Relaxed structures from a DFT study of these cases:
- tetrakis(dimethylamido)hafnium adsorbed on a full inhibitor layer of acetic acid (bound by AcOH → C2H3O* + O* + ½ H2; 3.9 per nm²), less one molecule per cell, on bare Mo(110)
- the reaction Hf(NMe2)4 → C8H23HfN4* + H* (by C-H scission; Hf(NMe2)4 = tetrakis(dimethylamido)hafnium) at a full inhibitor layer of acetic acid (bound by AcOH → C2H3O* + O* + ½ H2; 3.9 per nm²) on bare Mo(110)
- the reaction Hf(NMe2)4 → C8H23HfN4* + H* (by C-H scission; Hf(NMe2)4 = tetrakis(dimethylamido)hafnium) at a full inhibitor layer of acetic acid (bound by AcOH → C2H3O* + O* + ½ H2; 3.9 per nm²), less one molecule per cell, on bare Mo(110)
- the reaction Hf(NMe2)4 → Hf(NMe2)3* + NMe2* (Hf(NMe2)4 = tetrakis(dimethylamido)hafnium) at a full inhibitor layer of acetic acid (bound by AcOH → C2H3O* + O* + ½ H2; 3.9 per nm²) on bare Mo(110)
- tetrakis(dimethylamido)hafnium adsorbed on a full inhibitor layer of acetic acid (bound by AcOH → C2H3O* + O* + ½ H2; 3.9 per nm²) on bare Mo(110)
- the reaction [C2H3O]* + Hf(NMe2)4 → NMe2* + [C2H3O]Hf(NMe2)3* (Hf(NMe2)4 = tetrakis(dimethylamido)hafnium) at a full inhibitor layer of acetic acid (bound by AcOH → C2H3O* + O* + ½ H2; 3.9 per nm²) on bare Mo(110)

They can include metastable forms and reference structures, such as a clean host or a free molecule. Learned potentials proposed many of the starting structures, and made any amorphous part.

A slab (C18H39HfMo88N4O10), relaxed in r2SCAN+rVV10 with the first 44 atoms held:
160
Lattice="12.9631 0 0 -6.1003 11.8623 0 0 0 27.5" pbc="T T F"
Mo 6.482 0 6
Mo 9.15 0.539 6
Mo 11.819 1.078 6
Mo 1.525 1.618 6
Mo 4.194 2.157 6
Mo 6.863 2.696 6
Mo 9.532 3.235 6
Mo -0.762 3.774 6
Mo 1.906 4.314 6
Mo 4.575 4.853 6
Mo 7.244 5.392 6
Mo -3.05 5.931 6
Mo -0.381 6.47 6
Mo 2.288 7.01 6
Mo 4.957 7.549 6
Mo 7.625 8.088 6
Mo -2.669 8.627 6
Mo 0 9.166 6
Mo 2.669 9.706 6
Mo 5.338 10.245 6
Mo -4.957 10.784 6
Mo -2.288 11.323 6
Mo 0 0 8.223
Mo 2.669 0.539 8.223
Mo 5.338 1.078 8.223
Mo 8.007 1.618 8.223
Mo 10.676 2.157 8.223
Mo 0.381 2.696 8.223
Mo 3.05 3.235 8.223
Mo 5.719 3.774 8.223
Mo 8.388 4.314 8.223
Mo -1.906 4.853 8.223
Mo 0.763 5.392 8.223
Mo 3.431 5.931 8.223
Mo 6.1 6.47 8.223
Mo 8.769 7.01 8.223
Mo -1.525 7.549 8.223
Mo 1.144 8.088 8.223
Mo 3.813 8.627 8.223
Mo 6.482 9.166 8.223
Mo -3.813 9.706 8.223
Mo -1.144 10.245 8.223
Mo 1.525 10.784 8.223
Mo 4.194 11.323 8.223
Mo 1.537 1.635 10.448
Mo 6.85 2.706 10.44
Mo 9.483 3.272 10.444
Mo 1.897 4.329 10.444
Mo 4.601 4.846 10.437
Mo 7.255 5.424 10.438
Mo 9.884 5.931 10.443
Mo 0.029 9.148 10.367
Mo 0.394 11.821 10.407
Mo 9.161 0.564 10.494
Mo 11.833 1.064 10.477
Mo 4.169 2.158 10.458
Mo -0.768 3.755 10.458
Mo -0.374 6.468 10.479
Mo 2.331 7.029 10.49
Mo 4.977 7.533 10.492
Mo 7.609 8.111 10.478
Mo -2.648 8.627 10.475
Mo 2.691 9.698 10.484
Mo 5.331 10.252 10.461
Mo -4.917 10.797 10.46
Mo -2.282 11.333 10.475
Mo 0.002 0.135 12.644
Mo 5.39 1.063 12.622
Mo 0.313 2.749 12.643
Mo 3.109 3.271 12.639
Mo 5.728 3.798 12.568
Mo 0.796 5.415 12.595
Mo -1.492 7.592 12.6
Mo 6.545 9.227 12.599
Mo -1.116 10.252 12.616
Mo 1.49 10.739 12.556
Mo 2.609 0.606 12.75
Mo 7.933 1.592 12.663
Mo 10.621 2.265 12.695
Mo 8.371 4.285 12.678
Mo -1.843 4.884 12.662
Mo 3.411 5.895 12.663
Mo 6.054 6.445 12.671
Mo 8.873 7.017 12.705
Mo 1.118 8.057 12.666
Mo -3.876 9.764 12.685
Mo 4.206 11.26 12.72
Mo 3.861 8.776 12.85
O 8.71 0.072 13.78
O 9.03 2.779 13.879
O -0.276 4.298 13.868
O 1.903 6.563 13.954
O 4.537 6.978 13.964
O 6.98 7.773 14.095
O 11.632 0.071 14.244
C 11.851 1.455 14.232
C 4.639 2.286 14.151
O 9.452 5.474 14.195
C -2.466 6.404 14.172
C 8.13 8.562 14.217
O 3.262 2.017 14.281
C -2.025 11.002 14.32
O -3.389 11.078 14.337
H 1.509 10.428 14.815
H 1.015 8.7 14.901
N 3.129 9.012 14.965
H 1.548 4.358 15.098
C 1.766 9.439 15.236
H 6.259 3.158 15.277
C 5.232 2.808 15.427
H 5.94 5.453 15.512
C -1.936 6.681 15.546
H -1.29 7.563 15.542
C -0.759 1.919 15.617
H -0.563 2.987 15.65
H 5.078 9.599 15.575
H 3.874 10.901 15.641
C 8.386 8.838 15.669
C -1.464 11.229 15.696
H -0.393 11.427 15.68
H 4.617 3.621 15.827
H -3.585 9.246 15.835
C 4.036 9.832 15.799
H -1.34 5.825 15.882
H 0.115 1.379 16
Hf 3.5 6.951 15.959
H 7.652 9.559 16.046
C 1.887 4.149 16.108
H 4.111 0.194 16.183
H 5.279 2.003 16.17
H 2.155 3.084 16.156
H 8.27 7.916 16.243
H 11.353 1.695 16.27
H -2.751 6.84 16.256
H 1.593 9.542 16.315
H -1.641 10.331 16.302
H 7.267 6.212 16.377
N 2.997 4.992 16.47
C 6.223 5.886 16.476
H 0.849 6.603 16.502
H 1.029 4.293 16.788
N 5.349 6.986 16.831
H 3.849 9.629 16.863
H 6.203 5.073 17.219
C 0.996 7.179 17.422
H 0.271 8.012 17.395
N 2.358 7.663 17.541
C 3.397 4.642 17.829
H 3.696 3.584 17.892
C 5.807 7.642 18.033
H 6.895 7.792 18.006
H 5.352 8.627 18.147
H 4.225 5.255 18.182
H 0.709 6.531 18.264
H 2.559 4.781 18.53
H 1.836 9.406 18.632
C 2.468 8.502 18.706
H 5.588 7.062 18.945
H 3.493 8.829 18.875
H 2.141 7.968 19.612

A slab (C18H39HfMo88N4O10), relaxed in r2SCAN+rVV10 with the first 44 atoms held:
160
Lattice="12.9631 0 0 -6.1003 11.8623 0 0 0 27.5" pbc="T T F"
Mo 6.482 0 6
Mo 9.15 0.539 6
Mo 11.819 1.078 6
Mo 1.525 1.618 6
Mo 4.194 2.157 6
Mo 6.863 2.696 6
Mo 9.532 3.235 6
Mo -0.762 3.774 6
Mo 1.906 4.314 6
Mo 4.575 4.853 6
Mo 7.244 5.392 6
Mo -3.05 5.931 6
Mo -0.381 6.47 6
Mo 2.288 7.01 6
Mo 4.957 7.549 6
Mo 7.625 8.088 6
Mo -2.669 8.627 6
Mo 0 9.166 6
Mo 2.669 9.706 6
Mo 5.338 10.245 6
Mo -4.957 10.784 6
Mo -2.288 11.323 6
Mo 0 0 8.223
Mo 2.669 0.539 8.223
Mo 5.338 1.078 8.223
Mo 8.007 1.618 8.223
Mo 10.676 2.157 8.223
Mo 0.381 2.696 8.223
Mo 3.05 3.235 8.223
Mo 5.719 3.774 8.223
Mo 8.388 4.314 8.223
Mo -1.906 4.853 8.223
Mo 0.763 5.392 8.223
Mo 3.431 5.931 8.223
Mo 6.1 6.47 8.223
Mo 8.769 7.01 8.223
Mo -1.525 7.549 8.223
Mo 1.144 8.088 8.223
Mo 3.813 8.627 8.223
Mo 6.482 9.166 8.223
Mo -3.813 9.706 8.223
Mo -1.144 10.245 8.223
Mo 1.525 10.784 8.223
Mo 4.194 11.323 8.223
Mo 6.857 2.707 10.441
Mo 4.602 4.85 10.435
Mo 7.268 5.409 10.436
Mo 0.02 9.151 10.364
Mo 5.319 10.242 10.448
Mo 0.393 11.824 10.408
Mo 9.163 0.553 10.482
Mo 11.841 1.068 10.47
Mo 1.532 1.638 10.466
Mo 4.17 2.163 10.459
Mo 9.518 3.258 10.496
Mo -0.753 3.771 10.468
Mo 1.898 4.334 10.45
Mo 9.901 5.942 10.452
Mo -0.378 6.48 10.478
Mo 2.333 7.032 10.487
Mo 4.98 7.524 10.487
Mo 7.614 8.11 10.472
Mo -2.654 8.639 10.48
Mo 2.689 9.686 10.476
Mo -4.927 10.789 10.451
Mo -2.291 11.337 10.478
Mo 1.464 10.731 12.543
Mo -0.022 0.106 12.597
Mo 5.396 1.074 12.625
Mo 3.112 3.293 12.636
Mo 5.733 3.799 12.571
Mo 0.799 5.446 12.596
Mo -1.503 7.611 12.615
Mo 6.521 9.226 12.587
Mo -1.119 10.263 12.621
Mo 2.638 0.595 12.725
Mo 7.929 1.599 12.663
Mo 10.634 2.267 12.661
Mo 0.248 2.793 12.708
Mo 8.389 4.276 12.676
Mo -1.829 4.932 12.689
Mo 3.423 5.906 12.676
Mo 6.062 6.448 12.672
Mo 8.833 7.033 12.697
Mo 1.126 8.068 12.656
Mo -3.872 9.773 12.72
Mo 4.169 11.29 12.667
Mo 3.865 8.783 12.86
O 8.68 0.059 13.754
O 9.067 2.76 13.872
O -0.266 4.381 13.918
O 1.914 6.606 13.942
O 4.571 6.985 13.992
O 11.423 0.503 14.102
C 4.648 2.32 14.143
O 7.23 7.617 14.06
C -0.673 1.579 14.232
O 9.49 5.47 14.173
C -2.494 6.472 14.19
O 3.277 2.018 14.264
C 7.978 8.796 14.253
C -2.018 10.997 14.342
O -3.378 11.101 14.348
H 1.524 10.433 14.836
H 1.085 8.703 14.987
N 3.187 9.073 14.984
H 1.664 4.46 15.139
H 6.264 3.206 15.258
C 1.816 9.47 15.285
C 5.235 2.865 15.414
H 5.131 9.765 15.5
H 6.096 5.582 15.59
C -2.023 6.758 15.583
H -1.42 7.67 15.61
H 3.867 11.005 15.602
C -0.413 1.851 15.68
C 7.992 9.139 15.712
C -1.469 11.219 15.722
H -0.388 11.346 15.726
H 0.17 2.755 15.809
H 4.632 3.696 15.799
C 4.089 9.947 15.767
H -1.403 5.926 15.937
H -4.771 10.197 15.862
Hf 3.617 7.046 16.01
H 0.124 1.009 16.131
C 2.024 4.239 16.142
H 7.03 8.857 16.148
H 4.15 0.227 16.179
H 11.593 1.968 16.202
H 5.279 2.074 16.173
H 2.314 3.179 16.17
H -4.193 8.574 16.238
H -2.872 6.869 16.264
H -1.727 10.348 16.338
H 7.4 6.408 16.435
H 1.678 9.604 16.365
N 3.123 5.092 16.506
C 6.371 6.04 16.544
H 0.944 6.635 16.572
H 1.174 4.358 16.837
H 3.962 9.757 16.843
N 5.461 7.118 16.891
H 6.379 5.242 17.303
H 0.353 8.056 17.434
C 1.088 7.234 17.478
N 2.445 7.742 17.583
H 3.843 3.679 17.911
C 3.533 4.734 17.86
C 5.862 7.735 18.138
H 4.36 5.349 18.212
H 6.951 7.874 18.17
H 0.814 6.604 18.338
H 5.409 8.72 18.258
H 2.7 4.862 18.568
H 1.868 9.515 18.599
C 2.528 8.634 18.71
H 3.541 9.001 18.866
H 5.59 7.13 19.018
H 2.214 8.131 19.639

A slab (C10H15Mo88O10), relaxed in r2SCAN+rVV10 with the first 44 atoms held:
123
Lattice="12.9631 0 0 -6.1003 11.8623 0 0 0 25" pbc="T T F"
Mo 6.482 0 6
Mo 9.15 0.539 6
Mo 11.819 1.078 6
Mo 1.525 1.618 6
Mo 4.194 2.157 6
Mo 6.863 2.696 6
Mo 9.532 3.235 6
Mo -0.762 3.774 6
Mo 1.906 4.314 6
Mo 4.575 4.853 6
Mo 7.244 5.392 6
Mo -3.05 5.931 6
Mo -0.381 6.47 6
Mo 2.288 7.01 6
Mo 4.957 7.549 6
Mo 7.625 8.088 6
Mo -2.669 8.627 6
Mo 0 9.166 6
Mo 2.669 9.706 6
Mo 5.338 10.245 6
Mo -4.957 10.784 6
Mo -2.288 11.323 6
Mo 0 0 8.223
Mo 2.669 0.539 8.223
Mo 5.338 1.078 8.223
Mo 8.007 1.618 8.223
Mo 10.676 2.157 8.223
Mo 0.381 2.696 8.223
Mo 3.05 3.235 8.223
Mo 5.719 3.774 8.223
Mo 8.388 4.314 8.223
Mo -1.906 4.853 8.223
Mo 0.763 5.392 8.223
Mo 3.431 5.931 8.223
Mo 6.1 6.47 8.223
Mo 8.769 7.01 8.223
Mo -1.525 7.549 8.223
Mo 1.144 8.088 8.223
Mo 3.813 8.627 8.223
Mo 6.482 9.166 8.223
Mo -3.813 9.706 8.223
Mo -1.144 10.245 8.223
Mo 1.525 10.784 8.223
Mo 4.194 11.323 8.223
Mo 1.89 4.329 10.435
Mo 4.597 4.847 10.442
Mo 0.027 9.154 10.363
Mo 5.343 10.265 10.431
Mo 0.393 11.824 10.422
Mo 9.165 0.556 10.501
Mo 11.839 1.07 10.472
Mo 1.533 1.626 10.461
Mo 4.175 2.161 10.465
Mo 6.853 2.704 10.464
Mo 9.516 3.249 10.512
Mo -0.761 3.753 10.463
Mo 7.256 5.41 10.46
Mo 9.886 5.925 10.45
Mo -0.391 6.471 10.467
Mo 2.317 7.022 10.451
Mo 4.974 7.547 10.486
Mo 7.614 8.109 10.477
Mo -2.647 8.632 10.488
Mo 2.686 9.706 10.456
Mo -4.91 10.792 10.458
Mo -2.283 11.341 10.479
Mo -0.029 0.072 12.582
Mo 3.075 3.273 12.604
Mo 5.729 3.804 12.605
Mo 0.77 5.434 12.57
Mo -1.489 7.619 12.592
Mo 1.146 8.088 12.632
Mo 3.955 8.705 12.624
Mo 6.594 9.219 12.618
Mo -1.101 10.257 12.642
Mo 1.467 10.703 12.571
Mo 5.385 1.073 12.657
Mo 7.938 1.559 12.698
Mo 10.645 2.228 12.692
Mo 0.244 2.79 12.703
Mo 8.4 4.255 12.707
Mo -1.853 4.925 12.676
Mo 3.392 5.906 12.678
Mo 6.061 6.431 12.685
Mo 8.86 7.038 12.749
Mo -3.872 9.781 12.718
Mo 4.172 11.258 12.704
Mo 2.652 0.608 12.755
O 1.853 6.626 13.821
O 4.506 7.148 13.807
O 2.57 11.838 13.809
O 9.077 2.733 13.895
O -0.26 4.37 13.905
O 11.423 0.57 14.131
C 4.588 2.384 14.13
O 7.057 7.71 14.101
C -0.54 1.523 14.228
O 9.488 5.478 14.217
C -2.447 6.425 14.18
O 3.23 2.075 14.301
C 8.159 8.565 14.26
C -1.994 11.095 14.323
O -3.369 11.098 14.354
H 5.976 3.826 15.015
C 5.172 3.122 15.309
C -1.866 6.711 15.531
H -1.206 7.583 15.493
C -0.094 1.746 15.639
H -0.351 11.556 15.648
H 0.769 2.411 15.671
C 8.395 8.795 15.723
C -1.43 11.413 15.679
H 4.399 3.695 15.829
H -1.268 5.851 15.85
H -3.585 9.219 15.909
H 5.649 2.424 16.005
H 4.182 0.436 16.1
H 0.178 0.79 16.099
H 7.644 9.492 16.11
H -0.908 2.194 16.218
H -2.651 6.89 16.268
H 8.285 7.852 16.266
H -1.648 10.573 16.35

A slab (C10H15Mo88O10), relaxed in r2SCAN+rVV10 with the first 44 atoms held:
123
Lattice="12.9631 0 0 -6.1003 11.8623 0 0 0 25" pbc="T T F"
Mo 6.482 0 6
Mo 9.15 0.539 6
Mo 11.819 1.078 6
Mo 1.525 1.618 6
Mo 4.194 2.157 6
Mo 6.863 2.696 6
Mo 9.532 3.235 6
Mo -0.762 3.774 6
Mo 1.906 4.314 6
Mo 4.575 4.853 6
Mo 7.244 5.392 6
Mo -3.05 5.931 6
Mo -0.381 6.47 6
Mo 2.288 7.01 6
Mo 4.957 7.549 6
Mo 7.625 8.088 6
Mo -2.669 8.627 6
Mo 0 9.166 6
Mo 2.669 9.706 6
Mo 5.338 10.245 6
Mo -4.957 10.784 6
Mo -2.288 11.323 6
Mo 0 0 8.223
Mo 2.669 0.539 8.223
Mo 5.338 1.078 8.223
Mo 8.007 1.618 8.223
Mo 10.676 2.157 8.223
Mo 0.381 2.696 8.223
Mo 3.05 3.235 8.223
Mo 5.719 3.774 8.223
Mo 8.388 4.314 8.223
Mo -1.906 4.853 8.223
Mo 0.763 5.392 8.223
Mo 3.431 5.931 8.223
Mo 6.1 6.47 8.223
Mo 8.769 7.01 8.223
Mo -1.525 7.549 8.223
Mo 1.144 8.088 8.223
Mo 3.813 8.627 8.223
Mo 6.482 9.166 8.223
Mo -3.813 9.706 8.223
Mo -1.144 10.245 8.223
Mo 1.525 10.784 8.223
Mo 4.194 11.323 8.223
Mo 1.537 1.629 10.444
Mo 9.479 3.272 10.45
Mo 1.89 4.323 10.437
Mo 4.594 4.847 10.447
Mo 0.031 9.146 10.37
Mo 5.345 10.274 10.438
Mo 0.394 11.823 10.417
Mo 9.161 0.57 10.509
Mo 11.832 1.068 10.486
Mo 4.171 2.154 10.468
Mo 6.843 2.704 10.458
Mo -0.774 3.748 10.462
Mo 7.243 5.424 10.45
Mo 9.897 5.936 10.453
Mo -0.384 6.463 10.473
Mo 2.316 7.014 10.458
Mo 4.97 7.548 10.484
Mo 7.629 8.109 10.468
Mo -2.643 8.639 10.492
Mo 2.691 9.714 10.456
Mo -4.914 10.805 10.471
Mo -2.281 11.331 10.489
Mo 3.082 3.268 12.609
Mo 5.733 3.809 12.605
Mo 0.791 5.392 12.583
Mo -1.504 7.59 12.615
Mo 1.161 8.077 12.624
Mo 3.957 8.709 12.634
Mo 6.569 9.236 12.56
Mo -1.061 10.247 12.645
Mo 1.496 10.703 12.576
Mo -0.013 0.138 12.655
Mo 5.376 1.066 12.653
Mo 7.939 1.556 12.686
Mo 10.635 2.229 12.716
Mo 0.317 2.737 12.653
Mo 8.397 4.26 12.672
Mo -1.828 4.89 12.668
Mo 3.409 5.909 12.683
Mo 6.08 6.443 12.685
Mo 8.844 6.997 12.685
Mo -3.83 9.752 12.746
Mo 2.601 0.615 12.789
Mo 4.205 11.23 12.751
O 1.85 6.609 13.819
O 4.525 7.163 13.813
O 2.579 11.856 13.826
O 9.037 2.757 13.884
O -0.255 4.28 13.881
O 7.257 7.638 14.047
C 4.597 2.373 14.13
O 9.49 5.48 14.183
C -2.462 6.44 14.181
C 11.789 1.363 14.27
O 3.236 2.089 14.315
C 7.972 8.837 14.269
O -3.273 11.099 14.344
C -1.892 11.132 14.322
O 5.537 11.841 14.295
H 6.009 3.819 14.979
C 5.204 3.12 15.292
H -1.25 7.579 15.537
C -0.795 1.868 15.634
H -0.557 2.929 15.629
C -1.966 6.753 15.56
C 7.854 9.22 15.712
C -1.351 11.422 15.69
H -0.268 11.548 15.68
H 4.444 3.701 15.821
H -4.7 10.212 15.888
H 0.055 1.305 16.032
H 5.695 2.428 15.984
H -1.463 5.874 15.978
H 6.801 9.2 16.011
H 4.271 0.447 16.116
H -2.8 7.024 16.214
H 11.312 1.702 16.298
H 8.387 8.498 16.34
H -1.6 10.576 16.342

A slab (C18H39HfMo88N4O10), relaxed in r2SCAN+rVV10 with the first 44 atoms held:
160
Lattice="12.9631 0 0 -6.1003 11.8623 0 0 0 27.5" pbc="T T F"
Mo 6.482 0 6
Mo 9.15 0.539 6
Mo 11.819 1.078 6
Mo 1.525 1.618 6
Mo 4.194 2.157 6
Mo 6.863 2.696 6
Mo 9.532 3.235 6
Mo -0.762 3.774 6
Mo 1.906 4.314 6
Mo 4.575 4.853 6
Mo 7.244 5.392 6
Mo -3.05 5.931 6
Mo -0.381 6.47 6
Mo 2.288 7.01 6
Mo 4.957 7.549 6
Mo 7.625 8.088 6
Mo -2.669 8.627 6
Mo 0 9.166 6
Mo 2.669 9.706 6
Mo 5.338 10.245 6
Mo -4.957 10.784 6
Mo -2.288 11.323 6
Mo 0 0 8.223
Mo 2.669 0.539 8.223
Mo 5.338 1.078 8.223
Mo 8.007 1.618 8.223
Mo 10.676 2.157 8.223
Mo 0.381 2.696 8.223
Mo 3.05 3.235 8.223
Mo 5.719 3.774 8.223
Mo 8.388 4.314 8.223
Mo -1.906 4.853 8.223
Mo 0.763 5.392 8.223
Mo 3.431 5.931 8.223
Mo 6.1 6.47 8.223
Mo 8.769 7.01 8.223
Mo -1.525 7.549 8.223
Mo 1.144 8.088 8.223
Mo 3.813 8.627 8.223
Mo 6.482 9.166 8.223
Mo -3.813 9.706 8.223
Mo -1.144 10.245 8.223
Mo 1.525 10.784 8.223
Mo 4.194 11.323 8.223
Mo 1.54 1.63 10.439
Mo 6.85 2.711 10.449
Mo 9.484 3.27 10.436
Mo -0.766 3.741 10.443
Mo 1.89 4.325 10.43
Mo 4.606 4.852 10.438
Mo 9.896 5.921 10.409
Mo 0.034 9.145 10.384
Mo 0.39 11.831 10.395
Mo 9.148 0.561 10.496
Mo 11.831 1.059 10.474
Mo 4.175 2.166 10.456
Mo 7.259 5.428 10.454
Mo -0.373 6.453 10.465
Mo 2.327 7.023 10.489
Mo 4.976 7.538 10.506
Mo 7.61 8.106 10.49
Mo -2.66 8.627 10.475
Mo 2.682 9.703 10.499
Mo 5.329 10.249 10.463
Mo -4.91 10.803 10.465
Mo -2.277 11.341 10.472
Mo -0.002 0.126 12.645
Mo 5.401 1.059 12.611
Mo 0.317 2.735 12.64
Mo 3.077 3.263 12.598
Mo 5.749 3.808 12.597
Mo -1.844 4.881 12.631
Mo 0.797 5.399 12.576
Mo 3.388 5.901 12.647
Mo -1.534 7.591 12.608
Mo 6.563 9.229 12.646
Mo -1.136 10.266 12.644
Mo 1.508 10.732 12.624
Mo 7.945 1.583 12.663
Mo 10.63 2.254 12.687
Mo 8.399 4.314 12.676
Mo 6.033 6.477 12.733
Mo 8.9 6.997 12.707
Mo 1.124 8.113 12.693
Mo -3.905 9.784 12.652
Mo 4.232 11.257 12.719
Mo 2.628 0.627 12.767
Mo 3.864 8.739 12.838
H -0.576 8.73 13.742
O 8.739 0.088 13.796
O -0.293 4.264 13.837
O 9.037 2.787 13.864
O 1.856 6.515 13.965
O 4.474 6.915 14.001
C 4.65 2.357 14.076
C 11.79 1.41 14.241
O 9.516 5.469 14.189
C -2.378 6.379 14.205
O 6.749 7.913 14.21
C 8.095 8.338 14.188
O 11.646 0.022 14.261
O 3.298 2.098 14.311
O -3.394 11.083 14.335
C -2.026 11.121 14.308
C 1.773 9.341 14.54
H 6.158 3.815 14.747
N 3.141 9.035 14.859
H 1.445 10.343 14.874
H 1.054 8.661 15.029
C 5.324 3.173 15.143
H 0.922 4.824 15.498
C -0.885 1.912 15.626
H -0.762 2.991 15.648
H 1.757 3.268 15.629
H 4.611 3.836 15.634
C -1.795 6.479 15.586
H -0.916 7.124 15.602
C -4.413 8.679 15.577
H -3.38 9.017 15.586
H -0.398 11.61 15.649
H 4.93 9.802 15.656
H 3.581 10.96 15.67
C -1.475 11.445 15.667
H 6.053 6.004 15.801
C 3.856 9.912 15.809
H 5.844 2.533 15.866
H -1.492 5.479 15.915
Hf 3.102 6.888 15.899
H 0.009 1.437 16.045
H 7.918 9.46 16.015
H 4.122 0.462 16.081
C 1.555 4.22 16.142
H 8.471 7.788 16.206
H 11.223 1.64 16.255
H -2.533 6.857 16.297
H -1.689 10.602 16.336
N 2.771 4.92 16.492
C 6.006 6.379 16.825
H 3.648 9.63 16.846
H 1.64 9.774 16.914
H 0.969 3.971 17.043
H 6.846 7.068 16.962
N 4.747 7.036 17.093
N 1.671 7.663 17.219
H 3.531 3.159 17.39
H 6.178 5.531 17.509
H 0.131 9.084 17.505
C 3.391 4.23 17.608
C 1.229 9.006 17.557
H 4.356 4.661 17.863
H 1.275 5.752 18.049
C 1.032 6.796 18.204
H -0.064 6.904 18.17
C 4.765 7.605 18.425
H 2.75 4.277 18.504
H 5.554 8.367 18.522
H 1.507 9.259 18.593
H 3.807 8.068 18.665
H 4.968 6.836 19.187
H 1.34 7.069 19.226

A slab (C18H39HfMo88N4O10), relaxed in r2SCAN+rVV10 with the first 44 atoms held:
160
Lattice="12.9631 0 0 -6.1003 11.8623 0 0 0 27.5" pbc="T T F"
Mo 6.482 0 6
Mo 9.15 0.539 6
Mo 11.819 1.078 6
Mo 1.525 1.618 6
Mo 4.194 2.157 6
Mo 6.863 2.696 6
Mo 9.532 3.235 6
Mo -0.762 3.774 6
Mo 1.906 4.314 6
Mo 4.575 4.853 6
Mo 7.244 5.392 6
Mo -3.05 5.931 6
Mo -0.381 6.47 6
Mo 2.288 7.01 6
Mo 4.957 7.549 6
Mo 7.625 8.088 6
Mo -2.669 8.627 6
Mo 0 9.166 6
Mo 2.669 9.706 6
Mo 5.338 10.245 6
Mo -4.957 10.784 6
Mo -2.288 11.323 6
Mo 0 0 8.223
Mo 2.669 0.539 8.223
Mo 5.338 1.078 8.223
Mo 8.007 1.618 8.223
Mo 10.676 2.157 8.223
Mo 0.381 2.696 8.223
Mo 3.05 3.235 8.223
Mo 5.719 3.774 8.223
Mo 8.388 4.314 8.223
Mo -1.906 4.853 8.223
Mo 0.763 5.392 8.223
Mo 3.431 5.931 8.223
Mo 6.1 6.47 8.223
Mo 8.769 7.01 8.223
Mo -1.525 7.549 8.223
Mo 1.144 8.088 8.223
Mo 3.813 8.627 8.223
Mo 6.482 9.166 8.223
Mo -3.813 9.706 8.223
Mo -1.144 10.245 8.223
Mo 1.525 10.784 8.223
Mo 4.194 11.323 8.223
Mo 1.539 1.637 10.436
Mo 6.848 2.703 10.441
Mo 9.484 3.274 10.441
Mo 1.893 4.329 10.434
Mo 4.601 4.844 10.428
Mo 7.256 5.423 10.439
Mo 9.895 5.943 10.441
Mo 0.034 9.139 10.387
Mo 0.393 11.827 10.396
Mo 9.151 0.564 10.495
Mo 11.833 1.068 10.48
Mo 4.173 2.161 10.455
Mo -0.768 3.758 10.456
Mo -0.373 6.462 10.473
Mo 2.333 7.021 10.495
Mo 4.979 7.527 10.487
Mo 7.621 8.114 10.467
Mo -2.655 8.637 10.481
Mo 2.688 9.698 10.501
Mo 5.323 10.254 10.454
Mo -4.92 10.806 10.47
Mo -2.282 11.34 10.477
Mo 0.005 0.154 12.642
Mo 5.393 1.049 12.613
Mo 3.085 3.267 12.597
Mo 5.756 3.794 12.59
Mo 0.818 5.407 12.591
Mo 3.413 5.905 12.65
Mo -1.523 7.581 12.627
Mo 6.522 9.233 12.575
Mo -1.096 10.25 12.647
Mo 1.528 10.727 12.62
Mo 7.951 1.583 12.663
Mo 10.639 2.26 12.69
Mo 0.325 2.745 12.651
Mo 8.411 4.28 12.654
Mo -1.824 4.905 12.661
Mo 6.062 6.456 12.666
Mo 8.843 7.013 12.685
Mo 1.136 8.107 12.71
Mo -3.846 9.769 12.713
Mo 4.244 11.271 12.718
Mo 2.619 0.631 12.783
Mo 3.912 8.742 12.841
O 8.746 0.091 13.797
H -0.551 8.725 13.765
O 9.045 2.783 13.871
O -0.282 4.277 13.858
O 1.904 6.528 13.977
O 4.545 6.931 13.988
O 7.241 7.661 14.039
C 4.651 2.351 14.076
C 11.805 1.422 14.249
O 9.473 5.497 14.159
C -2.444 6.433 14.217
C 7.982 8.847 14.245
O 11.666 0.034 14.265
O 3.297 2.116 14.32
O -3.266 11.115 14.34
C -1.891 11.189 14.308
C 1.809 9.33 14.539
H 6.2 3.773 14.728
N 3.184 9.044 14.857
H 1.479 10.335 14.862
H 1.099 8.655 15.049
C 5.344 3.167 15.13
H 0.965 4.912 15.533
C -0.862 1.921 15.634
H 4.648 3.857 15.608
C -1.99 6.61 15.637
H 4.951 9.916 15.6
H -0.723 2.998 15.659
H 1.751 3.331 15.67
H 6.134 5.91 15.655
H -1.19 7.347 15.709
C 7.926 9.241 15.69
H 3.534 10.972 15.704
C -1.353 11.497 15.674
H -0.28 11.69 15.661
C 3.882 9.94 15.804
H -4.777 10.29 15.814
H 5.842 2.525 15.866
Hf 3.221 6.914 15.892
H 0.027 1.432 16.049
H -1.618 5.653 16.022
H 4.223 0.492 16.109
H 6.924 9.051 16.087
C 1.59 4.296 16.174
H 11.244 1.658 16.266
H -2.829 6.921 16.269
H -4.33 8.646 16.28
H -1.547 10.632 16.32
N 2.839 4.956 16.488
C 6.154 6.287 16.678
H 7.052 6.909 16.778
H 3.74 9.62 16.84
H 1.71 9.808 16.893
N 4.946 7.023 16.991
H 1.015 4.081 17.091
H 3.591 3.172 17.348
N 1.851 7.711 17.269
H 6.293 5.427 17.354
C 3.472 4.242 17.581
C 1.376 9.048 17.588
H 0.274 9.077 17.602
H 4.449 4.656 17.82
H 1.552 5.819 18.18
H 0.173 6.922 18.295
C 1.273 6.857 18.304
C 5.039 7.572 18.33
H 5.88 8.278 18.415
H 2.855 4.286 18.494
H 4.122 8.096 18.601
H 1.706 9.352 18.594
H 5.21 6.783 19.079
H 1.596 7.181 19.306
